Relaxed structures from a DFT study of these cases:
- interstitial H in TiSi2 (Cmcm)
- a neutral Si vacancy in TiSi2 (Cmcm); the lowest of the inequivalent Si sites
- H trapped at a vacancy of Si in TiSi2 (Cmcm); the lowest of the inequivalent Si sites
- a neutral Ti vacancy in TiSi2 (Cmcm)
- H trapped at a vacancy of Ti in TiSi2 (Cmcm)
- H migration by the interstitial mechanism in TiSi2 (Cmcm)

They can include metastable forms, forms that only their symmetry keeps from distorting, and reference structures, such as a clean host or a free molecule. Many lattices were held, and may come from another functional. Learned potentials proposed many of the starting structures, and made any amorphous part.

A supercell (1 H, 80 Si and 40 Ti atoms), relaxed in r2SCAN:
121
Lattice="-8.8213 6.7651 -7.1319 -8.8213 6.7651 7.1319 8.8213 6.7651 -7.1319" pbc="T T T"
Si -1.77 12.748 -11.588
Si -5.292 10.141 -9.81
Si -1.765 10.143 -9.806
Si 1.764 10.147 -9.806
Ti -3.525 12.129 -9.809
Ti 0.001 12.132 -9.81
Si -5.293 14.315 -9.799
Si -1.765 14.319 -9.805
Ti -5.291 8.161 -8.026
Ti -1.76 8.159 -8.028
Ti 1.767 8.162 -8.027
Ti 5.29 8.163 -8.027
Si -7.057 10.144 -8.027
Si -3.525 10.141 -8.027
Si 0.003 10.15 -8.026
Si 3.527 10.152 -8.024
Si -5.292 12.695 -8.043
Si -1.761 12.741 -8.025
Ti -7.042 14.938 -7.994
Ti -3.529 14.93 -8.024
Si -5.279 16.939 -8.035
Si -7.058 7.574 -6.24
Si -3.523 7.558 -6.24
Si 0.003 7.555 -6.24
Si 3.527 7.557 -6.24
Si 7.05 7.561 -6.24
Si -8.821 10.139 -6.24
Si -5.291 10.132 -6.24
Si -1.76 10.137 -6.24
Si 1.764 10.142 -6.24
Ti -7.054 12.116 -6.24
Ti -3.514 12.109 -6.24
Ti 0 12.13 -6.24
Si -5.21 14.19 -6.24
Si -8.848 14.274 -6.24
Si -1.762 14.315 -6.24
H -6.491 15.416 -6.24
Si -7.083 17.055 -6.24
Ti -8.839 18.925 -6.24
Si -7.059 5.998 -4.457
Si -3.525 5.982 -4.455
Si -0.001 5.979 -4.458
Si 3.527 5.98 -4.458
Ti -8.823 8.163 -4.455
Ti -5.291 8.161 -4.455
Ti -1.76 8.159 -4.453
Ti 1.767 8.162 -4.453
Ti 5.29 8.163 -4.455
Si -10.586 10.149 -4.458
Si -7.057 10.144 -4.454
Si -3.525 10.141 -4.454
Si 0.003 10.149 -4.454
Si 3.527 10.152 -4.457
Si -8.82 12.721 -4.451
Si -1.761 12.741 -4.455
Ti -10.587 14.929 -4.459
Ti -7.043 14.938 -4.486
Ti -3.529 14.93 -4.456
Si -8.826 16.92 -4.46
Si -5.293 12.695 -4.438
Si -5.28 16.939 -4.445
Si -3.525 3.382 -2.67
Si -0.001 3.377 -2.677
Ti -5.293 5.373 -2.674
Ti -1.763 5.368 -2.674
Ti 1.761 5.364 -2.677
Si 0.004 7.549 -2.665
Si -7.058 7.56 -2.669
Si -3.527 7.555 -2.671
Si -12.347 10.147 -2.679
Si -8.822 10.142 -2.672
Si -5.292 10.141 -2.671
Si -1.765 10.143 -2.675
Si 1.764 10.147 -2.675
Ti -14.114 12.138 -2.674
Ti -10.585 12.134 -2.674
Ti -7.06 12.129 -2.671
Ti -3.525 12.129 -2.671
Ti 0.001 12.132 -2.67
Si -12.348 14.32 -2.677
Si -8.818 14.315 -2.683
Si -5.293 14.315 -2.681
Si -1.765 14.319 -2.676
Ti -0.002 1.398 -0.893
Si -1.765 3.384 -0.891
Si -7.058 5.976 -0.892
Si -3.528 5.978 -0.89
Si 0.001 5.955 -0.897
Ti -8.823 8.163 -0.889
Ti -5.293 8.162 -0.889
Ti -1.766 8.164 -0.89
Si -10.587 10.154 -0.89
Si -7.058 10.15 -0.888
Si -3.529 10.152 -0.889
Si -0.004 10.154 -0.888
Si -12.347 12.747 -0.894
Si -8.822 12.744 -0.89
Si -5.294 12.746 -0.891
Si -1.77 12.748 -0.893
Si -15.88 12.763 -0.891
Si -3.53 3.378 0.892
Ti -5.293 5.368 0.892
Ti -1.763 5.364 0.892
Si -7.058 7.552 0.892
Si -3.529 7.555 0.892
Si -12.353 10.144 0.892
Si -8.823 10.146 0.892
Si -5.294 10.146 0.892
Si -1.77 10.149 0.892
Ti -14.107 12.149 0.892
Ti -10.586 12.135 0.892
Ti -7.058 12.134 0.892
Ti -3.531 12.136 0.892
Si -7.058 5.976 2.675
Si -3.528 5.978 2.674
Ti -8.823 8.163 2.672
Ti -5.293 8.162 2.672
Si -10.586 10.154 2.673
Si -7.058 10.15 2.671
Si -3.529 10.152 2.673
Si -7.058 7.56 4.452

A supercell (1 H, 80 Si and 40 Ti atoms), relaxed in r2SCAN:
121
Lattice="-8.8213 6.7651 -7.1319 -8.8213 6.7651 7.1319 8.8213 6.7651 -7.1319" pbc="T T T"
Si -1.77 12.725 -11.582
Si -5.293 10.145 -9.808
Si -1.765 10.141 -9.805
Si 1.764 10.141 -9.805
Ti -3.529 12.132 -9.805
Ti 0 12.129 -9.807
Si -5.294 14.316 -9.804
Si -1.762 14.313 -9.807
Ti -5.289 8.167 -8.033
Ti -1.765 8.161 -8.023
Ti 1.765 8.161 -8.023
Ti 5.289 8.167 -8.033
Si 0 10.149 -8.022
Si -7.055 10.159 -8.023
Si -3.528 10.152 -8.023
Si 3.527 10.152 -8.023
Si -5.292 12.742 -8.023
Si -1.763 12.741 -8.022
Ti -7.057 14.924 -8.023
Ti -3.527 14.926 -8.023
Si -5.292 16.911 -8.025
H -8.827 7.358 -6.239
Si -6.974 7.562 -6.24
Si -3.528 7.552 -6.24
Si 0 7.552 -6.24
Si 3.528 7.552 -6.24
Si 6.974 7.561 -6.24
Si -5.291 10.148 -6.24
Si -1.764 10.143 -6.24
Si 1.764 10.143 -6.24
Si -8.821 10.175 -6.24
Ti -7.055 12.136 -6.24
Ti -3.528 12.133 -6.24
Ti 0 12.131 -6.24
Si -8.821 14.319 -6.24
Si -5.291 14.318 -6.24
Si -1.763 14.319 -6.24
Si -7.055 16.898 -6.24
Ti -8.823 18.874 -6.24
Si -7.051 5.96 -4.451
Si -3.529 5.976 -4.457
Si 0 5.975 -4.458
Si 3.529 5.976 -4.457
Ti -8.82 8.166 -4.472
Ti -1.765 8.161 -4.458
Ti 1.765 8.161 -4.458
Si 0 10.149 -4.459
Si -10.588 10.159 -4.457
Si -7.055 10.159 -4.457
Si -3.528 10.152 -4.457
Si 3.527 10.152 -4.457
Si -8.821 12.745 -4.456
Si -5.292 12.742 -4.457
Si -1.763 12.741 -4.458
Ti -10.586 14.924 -4.457
Ti -7.057 14.924 -4.457
Ti -3.527 14.926 -4.457
Si -8.822 16.906 -4.452
Si -5.292 16.911 -4.455
Ti -5.289 8.167 -4.447
Ti 5.288 8.167 -4.447
Si -3.529 3.38 -2.676
Si 0 3.382 -2.674
Ti -5.293 5.367 -2.673
Ti -1.764 5.368 -2.674
Ti 1.764 5.368 -2.674
Si -7.059 7.548 -2.675
Si -3.527 7.551 -2.672
Si 0 7.553 -2.676
Si -12.35 10.145 -2.672
Si -8.821 10.147 -2.674
Si -5.293 10.145 -2.672
Si -1.765 10.141 -2.675
Si 1.764 10.141 -2.675
Ti -14.114 12.132 -2.675
Ti -10.586 12.134 -2.674
Ti -7.057 12.134 -2.674
Ti -3.529 12.132 -2.675
Ti 0 12.129 -2.673
Si -12.349 14.316 -2.676
Si -8.821 14.318 -2.672
Si -5.294 14.316 -2.676
Si -1.762 14.313 -2.673
Ti 0.001 1.401 -0.876
Si -1.767 3.393 -0.891
Si -7.058 5.976 -0.89
Si -3.53 5.976 -0.891
Si 0 5.98 -0.892
Ti -8.821 8.161 -0.894
Ti -5.294 8.161 -0.891
Ti -1.765 8.159 -0.892
Si -10.586 10.149 -0.892
Si -7.057 10.149 -0.891
Si -3.529 10.146 -0.893
Si 0 10.141 -0.896
Si -15.873 12.725 -0.897
Si -12.35 12.741 -0.891
Si -8.822 12.74 -0.891
Si -5.293 12.741 -0.891
Si -1.771 12.724 -0.898
Si -3.531 3.383 0.892
Ti -5.294 5.367 0.892
Ti -1.766 5.371 0.892
Si -7.059 7.553 0.892
Si -3.531 7.553 0.892
Si -12.349 10.142 0.892
Si -8.822 10.142 0.892
Si -5.294 10.142 0.892
Si -1.767 10.132 0.892
Ti -14.118 12.127 0.892
Ti -10.587 12.131 0.892
Ti -7.056 12.131 0.892
Ti -3.525 12.127 0.892
Si -7.058 5.976 2.674
Si -3.53 5.976 2.675
Ti -8.821 8.161 2.677
Ti -5.294 8.161 2.675
Si -10.586 10.149 2.675
Si -7.057 10.149 2.675
Si -3.529 10.146 2.676
Si -7.059 7.548 4.458

A supercell (1 H, 80 Si and 40 Ti atoms), relaxed in r2SCAN:
121
Lattice="-8.8213 6.7651 -7.1319 -8.8213 6.7651 7.1319 8.8213 6.7651 -7.1319" pbc="T T T"
Si -1.761 12.745 -11.594
Si -5.292 10.149 -9.814
Si -1.767 10.145 -9.807
Si 1.764 10.15 -9.814
Ti -3.526 12.136 -9.813
Ti 0.004 12.139 -9.818
Si -5.288 14.315 -9.817
Si -1.764 14.32 -9.81
Ti -5.29 8.173 -8.031
Ti -1.767 8.165 -8.027
Ti 1.764 8.164 -8.028
Ti 5.295 8.165 -8.028
Si -7.058 10.16 -8.033
Si -3.529 10.156 -8.027
Si 0.001 10.153 -8.029
Si 3.527 10.153 -8.029
Si -5.291 12.735 -8.034
Si -1.761 12.744 -8.029
Ti -7.058 14.904 -8.049
Ti -3.53 14.929 -8.029
Si -5.295 16.914 -8.035
Si -7.058 7.62 -6.26
Si -7.058 16.763 -6.272
Si -3.531 7.557 -6.245
Si -0.002 7.557 -6.246
Si 3.53 7.557 -6.246
Si 7.058 7.556 -6.245
Si -1.764 10.148 -6.247
Si 1.764 10.147 -6.247
Si -8.822 10.153 -6.246
Si -5.293 10.153 -6.246
Ti -7.058 12.133 -6.246
Ti -3.527 12.135 -6.245
Ti 0.001 12.137 -6.246
Si -8.824 14.301 -6.248
Si -5.291 14.302 -6.248
Si -1.768 14.318 -6.243
Ti -8.799 18.886 -6.232
H -7.056 18.353 -5.652
Si -3.532 5.98 -4.462
Si -0.004 5.977 -4.466
Si 3.532 5.977 -4.466
Ti -8.822 8.173 -4.46
Ti -5.294 8.173 -4.461
Ti -1.768 8.165 -4.464
Ti 1.764 8.163 -4.465
Ti 5.296 8.165 -4.463
Si -10.587 10.157 -4.463
Si -7.058 10.164 -4.461
Si -3.528 10.157 -4.463
Si -0.001 10.153 -4.465
Si 3.528 10.153 -4.464
Si -8.823 12.737 -4.458
Si -5.292 12.737 -4.459
Si -1.762 12.741 -4.462
Ti -10.586 14.924 -4.462
Ti -7.057 14.918 -4.456
Ti -3.529 14.924 -4.462
Si -7.058 6.124 -4.411
Si -8.836 16.891 -4.446
Si -5.279 16.891 -4.446
Si -3.526 3.38 -2.675
Si -0.002 3.384 -2.683
Ti -5.298 5.374 -2.686
Ti -1.768 5.371 -2.681
Ti 1.764 5.37 -2.684
Si -3.53 7.555 -2.678
Si -0.005 7.55 -2.685
Si -12.35 10.147 -2.682
Si -1.765 10.146 -2.683
Si 1.764 10.143 -2.686
Si -8.823 10.153 -2.673
Si -5.292 10.152 -2.673
Ti -14.117 12.134 -2.679
Ti -10.589 12.136 -2.677
Ti -7.057 12.134 -2.674
Ti -3.526 12.135 -2.678
Ti 0.002 12.134 -2.679
Si -12.351 14.317 -2.679
Si -8.825 14.317 -2.676
Si -5.289 14.317 -2.677
Si -1.765 14.317 -2.68
Si -7.057 7.641 -2.634
Ti -0.004 1.408 -0.9
Si -1.765 3.391 -0.895
Si -7.057 5.992 -0.902
Si -3.533 5.979 -0.897
Si -0.003 5.97 -0.902
Ti -8.829 8.171 -0.884
Ti -5.286 8.171 -0.884
Ti -1.763 8.164 -0.897
Si 0.001 10.149 -0.903
Si -10.59 10.155 -0.894
Si -7.057 10.159 -0.888
Si -3.525 10.155 -0.894
Si -12.358 12.744 -0.895
Si -8.825 12.743 -0.893
Si -5.289 12.743 -0.893
Si -1.757 12.744 -0.895
Si -15.879 12.789 -0.906
Si -3.529 3.383 0.885
Ti -5.295 5.372 0.885
Ti -1.767 5.37 0.887
Si -7.058 7.555 0.892
Si -3.525 7.553 0.889
Si -12.351 10.14 0.887
Si -8.824 10.15 0.89
Si -5.291 10.15 0.89
Si -1.764 10.139 0.887
Ti -14.138 12.122 0.899
Ti -10.595 12.134 0.889
Ti -7.057 12.138 0.888
Ti -3.519 12.134 0.889
Si -7.057 5.977 2.671
Si -3.532 5.976 2.67
Ti -8.824 8.166 2.669
Ti -5.29 8.166 2.669
Si -10.588 10.152 2.67
Si -7.057 10.155 2.668
Si -3.527 10.152 2.67
Si -7.057 7.571 4.442

A supercell (1 H, 79 Si and 40 Ti atoms), relaxed in r2SCAN:
120
Lattice="-8.8213 6.7651 -7.1319 -8.8213 6.7651 7.1319 8.8213 6.7651 -7.1319" pbc="T T T"
Si -1.715 12.749 -11.591
Si -5.293 10.14 -9.798
Si -1.759 10.149 -9.81
Si 1.764 10.133 -9.81
Ti -3.518 12.135 -9.814
Ti 0.014 12.13 -9.785
Si -5.294 14.319 -9.807
Si -1.768 14.322 -9.804
Ti -5.307 8.154 -8.005
Ti -1.76 8.164 -8.026
Ti 1.764 8.158 -8.017
Ti 5.289 8.164 -8.025
Si -7.057 10.143 -8.009
Si -3.53 10.149 -8.024
Si 0.002 10.154 -8.025
Si 3.527 10.154 -8.025
Si -5.291 12.745 -8.024
Si -1.757 12.739 -8.025
Ti -7.057 14.929 -8.024
Ti -3.528 14.927 -8.026
Si -5.293 16.921 -8.02
Ti -8.851 18.902 -6.277
Si -3.521 7.551 -6.25
Si 0.001 7.553 -6.239
Si 3.528 7.553 -6.239
Si 7.051 7.551 -6.249
Si -8.817 10.141 -6.24
Si -5.297 10.142 -6.24
Si -1.763 10.146 -6.239
Si 1.764 10.145 -6.238
Ti -7.057 12.148 -6.243
Ti -3.525 12.141 -6.244
Ti 0 12.136 -6.232
Si -8.822 14.328 -6.242
Si -5.292 14.328 -6.241
Si -1.754 14.323 -6.249
Si -7.057 16.954 -6.226
Si -7.057 7.283 -6.033
Si -3.577 5.984 -4.459
Si -0.001 5.976 -4.457
Si 3.53 5.976 -4.457
Ti -8.864 8.195 -4.46
Ti -5.25 8.195 -4.461
Ti -1.763 8.161 -4.458
Ti 1.764 8.159 -4.456
Ti 5.292 8.161 -4.458
Si -7.057 10.148 -4.464
Si -10.589 10.16 -4.46
Si -3.525 10.16 -4.46
Si 0.002 10.152 -4.455
Si 3.527 10.152 -4.455
Si -8.822 12.742 -4.461
Si -5.292 12.743 -4.461
Si -1.764 12.753 -4.456
Ti -10.587 14.93 -4.458
Ti -7.057 14.921 -4.461
Ti -3.526 14.93 -4.458
Si -8.803 16.956 -4.463
Si -5.312 16.956 -4.463
H -7.058 5.768 -3.501
Si -7.056 7.367 -2.855
Si -3.533 3.384 -2.679
Si 0 3.375 -2.666
Ti -5.307 5.365 -2.653
Ti -1.774 5.37 -2.682
Ti 1.764 5.367 -2.673
Si -3.525 7.556 -2.673
Si 0.001 7.554 -2.675
Si -12.35 10.146 -2.676
Si -8.815 10.143 -2.683
Si -5.299 10.143 -2.683
Si -1.764 10.146 -2.676
Si 1.764 10.147 -2.67
Ti -14.118 12.137 -2.674
Ti -10.584 12.14 -2.675
Ti -7.057 12.149 -2.674
Ti -3.529 12.14 -2.675
Ti 0.004 12.137 -2.674
Si -12.356 14.324 -2.666
Si -8.82 14.323 -2.676
Si -5.294 14.323 -2.676
Si -1.759 14.324 -2.666
Ti 0.014 1.389 -0.873
Si -1.763 3.384 -0.892
Si -7.057 6.002 -0.873
Si -3.535 5.974 -0.893
Si -0.002 5.979 -0.892
Ti -8.805 8.148 -0.918
Ti -5.309 8.148 -0.916
Ti -1.765 8.162 -0.894
Si -10.58 10.148 -0.895
Si -7.057 10.144 -0.909
Si -3.534 10.148 -0.894
Si 0 10.156 -0.888
Si -12.343 12.731 -0.896
Si -8.82 12.744 -0.892
Si -5.293 12.744 -0.892
Si -1.771 12.731 -0.896
Si -15.878 12.776 -0.869
Si -3.53 3.381 0.893
Ti -5.293 5.371 0.9
Ti -1.768 5.376 0.888
Si -7.057 7.569 0.89
Si -3.538 7.558 0.883
Si -8.818 10.138 0.884
Si -5.296 10.139 0.884
Si -12.349 10.151 0.889
Si -1.765 10.151 0.889
Ti -14.084 12.137 0.855
Ti -10.585 12.133 0.897
Ti -7.057 12.13 0.89
Ti -3.528 12.133 0.897
Si -7.057 5.988 2.676
Si -3.529 5.988 2.676
Ti -8.819 8.162 2.676
Ti -5.295 8.162 2.675
Si -10.583 10.152 2.674
Si -7.057 10.153 2.677
Si -3.53 10.152 2.674
Si -7.057 7.561 4.464

A supercell (1 H, 79 Si and 40 Ti atoms), relaxed in r2SCAN:
120
Lattice="-8.8213 6.7651 -7.1319 -8.8213 6.7651 7.1319 8.8213 6.7651 -7.1319" pbc="T T T"
Si -1.721 12.75 -11.585
Si -5.298 10.138 -9.792
Si -1.769 10.151 -9.8
Si 1.757 10.191 -9.829
Ti -3.533 12.136 -9.807
Ti -0.036 12.142 -9.758
Si -5.297 14.322 -9.799
Si -1.776 14.319 -9.795
Ti -5.315 8.151 -7.991
Ti -1.768 8.163 -8.017
Ti 1.765 8.171 -8.024
Ti 5.286 8.168 -8.024
Si -7.061 10.145 -8.003
Si -3.537 10.149 -8.015
Si -0.002 10.159 -8.024
Si 3.521 10.165 -8.034
Si -5.297 12.745 -8.016
Si -1.777 12.733 -8.013
Ti -7.057 14.936 -8.015
Ti -3.536 14.933 -8.015
Si -5.301 16.931 -8.004
Ti -8.856 18.907 -6.279
Si -3.523 7.555 -6.229
Si 0.007 7.556 -6.239
Si 3.524 7.556 -6.239
Si 7.046 7.554 -6.243
Si -8.821 10.138 -6.231
Si -5.305 10.131 -6.226
Si -1.764 10.148 -6.235
Si 1.763 10.152 -6.242
Ti -7.06 12.144 -6.232
Ti -3.535 12.134 -6.232
Ti 0.002 12.139 -6.237
Si -8.825 14.334 -6.234
Si -5.297 14.327 -6.233
Si -1.763 14.322 -6.242
Si -7.065 16.955 -6.21
Si -7.1 7.34 -6.085
Si -3.476 5.971 -4.454
Si 0.012 5.983 -4.453
Si 3.527 5.982 -4.453
Ti -8.857 8.183 -4.453
Ti -5.29 8.15 -4.453
Ti -1.75 8.165 -4.453
Ti 1.766 8.166 -4.453
Ti 5.288 8.167 -4.453
Si -7.065 10.142 -4.453
Si -3.526 10.147 -4.453
Si -10.596 10.161 -4.453
Si 0.003 10.16 -4.453
Si 3.522 10.161 -4.453
Si -8.828 12.746 -4.453
Si -5.298 12.745 -4.453
Si -1.766 12.748 -4.453
Ti -10.595 14.931 -4.453
Ti -7.063 14.926 -4.453
Ti -3.528 14.931 -4.453
Si -5.312 16.942 -4.453
Si -8.808 16.979 -4.453
H -5.91 6.212 -4.439
Si -7.1 7.338 -2.825
Si -3.53 3.388 -2.673
Si 0.003 3.374 -2.662
Ti -5.269 5.391 -2.705
Ti -1.747 5.371 -2.664
Ti 1.766 5.368 -2.667
Si -3.522 7.556 -2.678
Si 0.007 7.556 -2.667
Si -8.821 10.138 -2.675
Si -5.305 10.131 -2.68
Si -1.764 10.148 -2.671
Si -12.357 10.15 -2.668
Si 1.763 10.152 -2.664
Ti -14.121 12.141 -2.664
Ti -10.592 12.143 -2.668
Ti -7.06 12.144 -2.674
Ti -3.535 12.134 -2.674
Ti 0.002 12.139 -2.67
Si -12.363 14.322 -2.658
Si -8.825 14.334 -2.673
Si -5.297 14.327 -2.673
Si -1.763 14.322 -2.665
Ti 0.006 1.392 -0.88
Si -1.764 3.387 -0.885
Si -7.055 5.998 -0.914
Si -3.532 5.972 -0.898
Si 0.005 5.984 -0.88
Ti -8.815 8.156 -0.895
Ti -5.314 8.151 -0.917
Ti -1.768 8.163 -0.89
Si -7.061 10.145 -0.903
Si -3.537 10.149 -0.892
Si -10.585 10.152 -0.889
Si -0.002 10.159 -0.883
Si -12.354 12.737 -0.876
Si -8.816 12.748 -0.894
Si -5.297 12.745 -0.891
Si -1.777 12.733 -0.893
Si -15.876 12.762 -0.861
Si -3.535 3.385 0.894
Ti -5.299 5.375 0.889
Ti -1.77 5.378 0.894
Si -7.058 7.556 0.887
Si -3.542 7.557 0.883
Si -8.819 10.139 0.887
Si -5.298 10.138 0.886
Si -12.352 10.154 0.899
Si -1.769 10.152 0.894
Ti -10.568 12.136 0.89
Ti -7.055 12.133 0.893
Ti -3.533 12.136 0.901
Ti -14.092 12.156 0.932
Si -7.056 5.99 2.678
Si -3.537 5.988 2.679
Ti -8.82 8.161 2.678
Ti -5.299 8.161 2.679
Si -10.58 10.155 2.679
Si -7.058 10.153 2.679
Si -3.536 10.152 2.679
Si -7.058 7.556 4.47

A supercell (1 H, 80 Si and 39 Ti atoms), relaxed in r2SCAN:
120
Lattice="-8.8213 6.7651 -7.1319 -8.8213 6.7651 7.1319 8.8213 6.7651 -7.1319" pbc="T T T"
Si -1.756 12.748 -11.592
Si -5.292 10.136 -9.805
Si -1.764 10.139 -9.805
Si 1.79 10.203 -9.805
Ti -3.523 12.127 -9.805
Ti 0.015 12.124 -9.805
Si -5.292 14.31 -9.805
Si -1.76 14.322 -9.805
Si 3.53 10.245 -8.059
Ti -5.292 8.15 -8
Ti -1.771 8.158 -8.017
Ti 1.771 8.178 -8.027
Ti 5.288 8.178 -8.027
Si -7.053 10.146 -8.014
Si -3.531 10.146 -8.014
Si -0.005 10.146 -8.025
Si -5.292 12.741 -8.017
Si -1.756 12.748 -8.019
Ti -7.056 14.923 -8.027
Ti -3.528 14.923 -8.027
Si -5.292 16.905 -8.024
Si -7.062 7.491 -6.201
Si -3.522 7.491 -6.201
Si 0.003 7.56 -6.244
Si 3.529 7.569 -6.241
Si 7.056 7.56 -6.244
Si -8.822 10.145 -6.239
Si -5.292 10.135 -6.22
Si -1.762 10.145 -6.24
Si 1.769 10.138 -6.233
Ti -7.055 12.139 -6.237
Ti -3.529 12.139 -6.237
Ti 0.006 12.14 -6.243
Si -8.819 14.325 -6.235
Si -5.292 14.334 -6.238
Si -1.765 14.326 -6.235
Si -7.053 16.903 -6.246
Ti -8.816 18.906 -6.236
Si -0.006 5.983 -4.46
Si 3.529 5.976 -4.461
Ti -8.831 8.173 -4.454
Ti -1.753 8.173 -4.455
Ti 1.765 8.158 -4.452
Ti 5.293 8.158 -4.452
Si 3.529 10.14 -4.455
Si -10.587 10.151 -4.463
Si 0.004 10.152 -4.463
Si -8.823 12.747 -4.455
Si -5.292 12.749 -4.459
Si -1.761 12.747 -4.456
Ti -10.592 14.923 -4.462
Ti -7.05 14.943 -4.453
Ti -3.534 14.943 -4.453
Si -8.827 16.912 -4.454
Si -6.964 5.848 -4.411
Si -3.62 5.847 -4.411
Ti -5.292 8.152 -4.445
Si -7.063 10.154 -4.449
Si -3.521 10.154 -4.449
Si -5.292 17.01 -4.42
Si -3.552 3.438 -2.674
Si 0.002 3.374 -2.674
Ti -1.778 5.359 -2.674
Ti 1.76 5.362 -2.673
H -5.289 7.304 -2.674
Si -7.106 7.457 -2.674
Si -3.476 7.457 -2.674
Si -0.003 7.557 -2.674
Si -12.345 10.145 -2.674
Si 1.761 10.145 -2.674
Si -8.823 10.151 -2.674
Si -5.292 10.166 -2.674
Si -1.761 10.151 -2.674
Ti -14.113 12.127 -2.674
Ti -10.58 12.139 -2.674
Ti -7.056 12.145 -2.673
Ti -3.528 12.145 -2.674
Ti -0.003 12.139 -2.673
Si -12.356 14.331 -2.673
Si -8.82 14.337 -2.674
Si -5.292 14.318 -2.674
Si -1.763 14.337 -2.674
Ti 0.008 1.393 -0.885
Si -1.757 3.381 -0.893
Si -6.963 5.848 -0.936
Si -3.62 5.847 -0.936
Si -0.006 5.983 -0.887
Ti -8.831 8.173 -0.893
Ti -5.291 8.152 -0.903
Ti -1.753 8.173 -0.893
Si -10.587 10.151 -0.885
Si -7.063 10.154 -0.898
Si -3.521 10.154 -0.898
Si 0.004 10.152 -0.885
Si -8.823 12.747 -0.892
Si -5.292 12.749 -0.888
Si -1.761 12.747 -0.892
Si -15.883 12.75 -0.899
Si -12.344 12.75 -0.899
Si -3.531 3.373 0.899
Ti -5.292 5.36 0.912
Ti -1.768 5.375 0.889
Si -7.062 7.491 0.853
Si -3.521 7.491 0.853
Si -12.353 10.138 0.886
Si -8.822 10.145 0.893
Si -5.292 10.135 0.873
Si -1.762 10.145 0.893
Ti -14.113 12.125 0.873
Ti -10.59 12.14 0.896
Ti -7.054 12.139 0.89
Ti -3.529 12.139 0.89
Si -7.061 5.985 2.684
Si -3.522 5.985 2.684
Ti -8.812 8.158 2.67
Ti -5.292 8.15 2.653
Si -10.579 10.146 2.678
Si -7.053 10.146 2.667
Si -3.531 10.147 2.667
Si -7.049 7.566 4.458

A supercell (1 H, 80 Si and 39 Ti atoms), relaxed in r2SCAN:
120
Lattice="-8.8213 6.7651 -7.1319 -8.8213 6.7651 7.1319 8.8213 6.7651 -7.1319" pbc="T T T"
Si -1.759 12.747 -11.592
Si -5.294 10.141 -9.812
Si -1.763 10.142 -9.809
Si 1.789 10.203 -9.804
Ti -3.525 12.13 -9.809
Ti 0.013 12.133 -9.807
Si -5.293 14.313 -9.804
Si -1.76 14.321 -9.807
Si 3.526 10.24 -8.061
Ti -5.296 8.157 -8.014
Ti -1.766 8.163 -8.024
Ti 1.769 8.176 -8.029
Ti 5.288 8.174 -8.027
Si -7.056 10.152 -8.021
Si -3.53 10.152 -8.022
Si -0.003 10.151 -8.031
Si -5.294 12.735 -8.025
Si -1.754 12.747 -8.023
Ti -7.056 14.927 -8.023
Ti -3.53 14.922 -8.026
Si -5.293 16.905 -8.023
Si -7.065 7.54 -6.225
Si -3.521 7.563 -6.238
Si 0.002 7.562 -6.245
Si 3.527 7.57 -6.243
Si 7.057 7.562 -6.243
Si -8.825 10.147 -6.241
Si -5.293 10.145 -6.231
Si 1.77 10.14 -6.237
Si -1.758 10.153 -6.244
Ti -7.06 12.138 -6.242
Ti -3.527 12.14 -6.242
Ti 0.01 12.143 -6.249
Si -8.827 14.322 -6.239
Si -5.294 14.308 -6.238
Si -1.761 14.322 -6.24
Si -7.06 16.904 -6.24
Ti -8.819 18.909 -6.239
Si -0.004 5.986 -4.459
Si 3.527 5.98 -4.462
Ti -5.292 8.184 -4.472
Ti -1.747 8.187 -4.451
Ti 1.764 8.162 -4.452
Ti 5.292 8.159 -4.452
Si 3.528 10.143 -4.456
Si -10.588 10.152 -4.464
Si -7.061 10.157 -4.453
Si -3.523 10.161 -4.453
Si 0.004 10.156 -4.465
Si -8.831 12.739 -4.458
Si -5.294 12.723 -4.46
Si -1.755 12.741 -4.458
Ti -10.595 14.923 -4.463
Ti -7.067 14.916 -4.456
Ti -3.526 14.926 -4.454
Si -8.831 16.914 -4.453
H -4.899 4.976 -4.421
Si -7.025 5.972 -4.422
Si -3.504 6.04 -4.429
Ti -8.827 8.171 -4.449
Si -5.313 16.829 -4.433
Si -3.541 3.414 -2.658
Si -0.003 3.375 -2.676
Ti -1.778 5.367 -2.67
Ti 1.759 5.365 -2.676
Si -7.025 7.501 -2.662
Si -0.003 7.558 -2.673
Si -12.347 10.145 -2.673
Si -5.293 10.147 -2.672
Si 1.763 10.147 -2.67
Si -8.82 10.15 -2.675
Si -1.763 10.156 -2.672
Ti -14.111 12.129 -2.669
Ti -10.585 12.138 -2.672
Ti -7.059 12.144 -2.673
Ti -3.528 12.145 -2.673
Ti 0 12.142 -2.671
Si -12.355 14.323 -2.677
Si -8.826 14.331 -2.675
Si -5.295 14.297 -2.675
Si -1.763 14.332 -2.673
Si -3.559 7.521 -2.648
Si -6.945 5.88 -0.961
Si -3.644 5.876 -0.963
Ti 0.006 1.394 -0.89
Si -1.759 3.382 -0.893
Si -0.011 5.983 -0.89
Ti -8.829 8.17 -0.899
Ti -5.295 8.164 -0.876
Ti -1.755 8.173 -0.898
Si -10.582 10.148 -0.891
Si -7.063 10.153 -0.895
Si -3.525 10.154 -0.894
Si -0.001 10.153 -0.887
Si -8.824 12.748 -0.892
Si -5.295 12.74 -0.884
Si -1.761 12.746 -0.891
Si -15.878 12.755 -0.887
Si -12.347 12.753 -0.891
Si -3.533 3.374 0.898
Ti -5.291 5.362 0.905
Ti -1.774 5.375 0.884
Si -7.066 7.492 0.856
Si -3.522 7.489 0.855
Si -12.337 10.122 0.878
Si -8.824 10.141 0.893
Si -5.294 10.138 0.881
Si -1.763 10.144 0.893
Ti -14.094 12.115 0.932
Ti -10.59 12.141 0.891
Ti -7.058 12.14 0.893
Ti -3.53 12.141 0.892
Si -7.06 5.981 2.681
Si -3.525 5.979 2.68
Ti -8.815 8.158 2.67
Ti -5.293 8.15 2.656
Si -7.057 10.147 2.667
Si -3.532 10.147 2.667
Si -10.585 10.155 2.682
Si -7.054 7.56 4.455
